Relaxed crystal structures

Li2FeO3 (C2/m), relaxed in HSE06:
{"group": "C2/m", "cell": {"a": 5.228, "b": 8.288, "c": 5.204, "beta": 114.55}, "sites": [["Fe", "4g", 0, 0.1712, 0], ["Li", "2b", 0, 0.5, 0], ["Li", "2c", 0, 0, 0.5], ["Li", "4h", 0, 0.6648, 0.5], ["O", "4i", 0.2061, 0, 0.2302], ["O", "8j", 0.2377, 0.3193, 0.2251]]}

Li3FeO4 (P2/c), relaxed in r2SCAN+U:
{"group": "P2/c", "cell": {"a": 4.996, "b": 5.715, "c": 4.882, "beta": 110.26}, "sites": [["Fe", "2e", 0, 0.1395, 0.25], ["Li", "2e", 0, 0.6184, 0.25], ["Li", "2f", 0.5, 0.3818, 0.25], ["Li", "2f", 0.5, 0.8682, 0.25], ["O", "4g", 0.2167, 0.1079, 0.0084], ["O", "4g", 0.2375, 0.3514, 0.4716]]}

Li5Fe3O8 (C2/m), relaxed in r2SCAN+U:
{"group": "C2/m", "cell": {"a": 9.982, "b": 5.846, "c": 4.99, "beta": 108.21}, "sites": [["Li", "2a", 0, 0, 0], ["Fe", "2b", 0, 0.5, 0], ["Fe", "4e", 0.25, 0.25, 0], ["Li", "4h", 0, 0.2412, 0.5], ["Li", "4i", 0.2485, 0, 0.498], ["O", "4i", 0.8621, 0, 0.2252], ["O", "4i", 0.3769, 0, 0.246], ["O", "8j", 0.1327, 0.2559, 0.2205]]}

Li2FeO3 (C2/c), relaxed in r2SCAN+U:
{"group": "C2/c", "cell": {"a": 5.054, "b": 8.566, "c": 4.932, "beta": 110.77}, "sites": [["Fe", "4e", 0, 0.0903, 0.25], ["Li", "4e", 0, 0.4165, 0.25], ["Li", "4e", 0, 0.7466, 0.25], ["O", "4d", 0.25, 0.25, 0.5], ["O", "8f", 0.2221, 0.0759, 1.0176]]}

Li2FeO3 (P21/c), relaxed in r2SCAN+U:
{"group": "P2_1/n", "cell": {"a": 5.034, "b": 8.635, "c": 4.923, "beta": 109.76}, "sites": [["Fe", "4e", 0.0023, 0.0888, 0.2525], ["Li", "4e", 0.0056, 0.4148, 0.2609], ["Li", "4e", -0.0093, 0.746, 0.2338], ["O", "4e", 0.2729, 0.2584, 0.5312], ["O", "4e", 0.2295, 0.0813, 0.0297], ["O", "4e", 0.2167, 0.9305, 0.5063]]}

Li2FeO3 (C2/m), relaxed in r2SCAN+U:
{"group": "C2/m", "cell": {"a": 4.901, "b": 8.805, "c": 4.903, "beta": 107.93}, "sites": [["Li", "4g", 0, 0.331, 0], ["Li", "4h", 0, 0.1599, 0.5], ["Fe", "2a", 0, 0, 0], ["Fe", "2d", 0, 0.5, 0.5], ["O", "4i", 0.2675, 0, 0.7346], ["O", "8j", 0.2299, 0.1472, 0.2343]]}

Li3Fe2O5 (P-1), relaxed in r2SCAN+U:
{"group": "P-1", "cell": {"a": 5.047, "b": 4.966, "c": 8.294, "alpha": 114.59, "beta": 65.96, "gamma": 102.42}, "sites": [["Fe", "2i", 0.2001, 0.8922, 0.7937], ["Fe", "2i", 0.1998, 0.8868, 0.2991], ["Li", "2i", 0.3978, 0.3061, 0.1019], ["Li", "2i", 0.4035, 0.3095, 0.6015], ["Li", "1c", 0, 0.5, 0], ["Li", "1g", 0, 0.5, 0.5], ["O", "2i", 0.16, 0.9149, 0.0695], ["O", "2i", 0.1761, 0.9055, 0.552], ["O", "2i", 0.4086, 0.2656, 0.8413], ["O", "2i", 0.441, 0.2713, 0.3303], ["O", "2i", 0.0037, 0.5148, 0.7499]]}

Li2FeO3 (Cmc21), relaxed in r2SCAN+U:
{"group": "Cmc2_1", "cell": {"a": 8.954, "b": 5.632, "c": 5.078}, "sites": [["Li", "8b", 0.1645, 0.1635, 0], ["Fe", "4a", 0, 0.3244, 0.5001], ["O", "4a", 0, 0.3652, 0.1361], ["O", "8b", 0.1524, 0.1653, 0.6146]]}

Li3Fe2O5 (Cm), relaxed in r2SCAN+U:
{"group": "Im", "cell": {"a": 6.266, "b": 4.142, "c": 6.638, "beta": 91.2}, "sites": [["Fe", "2a", 0.046, 0, 0.846], ["Fe", "2a", 0.4565, 0, 0.6558], ["Li", "2a", 0.8535, 0, 0.4582], ["Li", "2a", 0.6447, 0, 0.0514], ["Li", "2a", 0.259, 0, 0.2379], ["O", "2a", 0.5414, 0, 0.3698], ["O", "2a", 0.9628, 0, 0.127], ["O", "2a", 0.3392, 0, 0.9272], ["O", "2a", 0.1448, 0, 0.5842], ["O", "2a", 0.757, 0, 0.757]]}

Li3Fe2O5 (Cc), relaxed in r2SCAN+U:
{"group": "Cc", "cell": {"a": 5.062, "b": 14.338, "c": 5.142, "beta": 111.68}, "sites": [["Fe", "4a", 0.4971, 0.1538, 0.2501], ["Fe", "4a", 0, 0.051, 0.25], ["Li", "4a", 0.497, 0.0526, 0.7469], ["Li", "4a", 0.0094, 0.1537, 0.7499], ["Li", "4a", 0.0072, 0.2537, 0.2591], ["O", "4a", 0.2212, 0.0493, 0.0041], ["O", "4a", 0.7521, 0.0546, 0.4829], ["O", "4a", 0.7225, 0.1462, 0.0371], ["O", "4a", 0.2729, 0.1466, 0.4703], ["O", "4a", 0.7683, 0.2543, 0.522]]}

Li3Fe2O5 (C2/c), relaxed in r2SCAN+U:
{"group": "C2/c", "cell": {"a": 4.952, "b": 14.628, "c": 4.911, "beta": 107.12}, "sites": [["Li", "4e", 0, 0.0525, 0.25], ["Li", "4e", 0, 0.6554, 0.25], ["Li", "4e", 0, 0.8451, 0.25], ["Fe", "4e", 0, 0.2457, 0.25], ["Fe", "4e", 0, 0.448, 0.25], ["O", "4c", 0.25, 0.25, 0], ["O", "8f", 0.2252, 0.4573, 0.0161], ["O", "8f", 0.2416, 0.3491, 0.4892]]}

Li3Fe2O5 (P-1), relaxed in r2SCAN+U:
{"group": "P-1", "cell": {"a": 4.954, "b": 7.78, "c": 4.916, "alpha": 93.84, "beta": 106.97, "gamma": 70.27}, "sites": [["Li", "2i", 0.9449, 0.1037, 0.2535], ["Li", "2i", 0.3544, 0.311, 0.2596], ["Li", "2i", 0.1512, 0.6906, 0.2432], ["Fe", "2i", 0.7507, 0.4915, 0.2453], ["Fe", "2i", 0.5465, 0.8959, 0.2489], ["O", "1c", 0, 0.5, 0], ["O", "1h", 0.5, 0.5, 0.5], ["O", "2i", 0.764, 0.918, 0.0101], ["O", "2i", 0.6846, 0.0883, 0.5203], ["O", "2i", 0.8812, 0.7008, 0.4764], ["O", "2i", 0.4015, 0.6951, -0.0006]]}
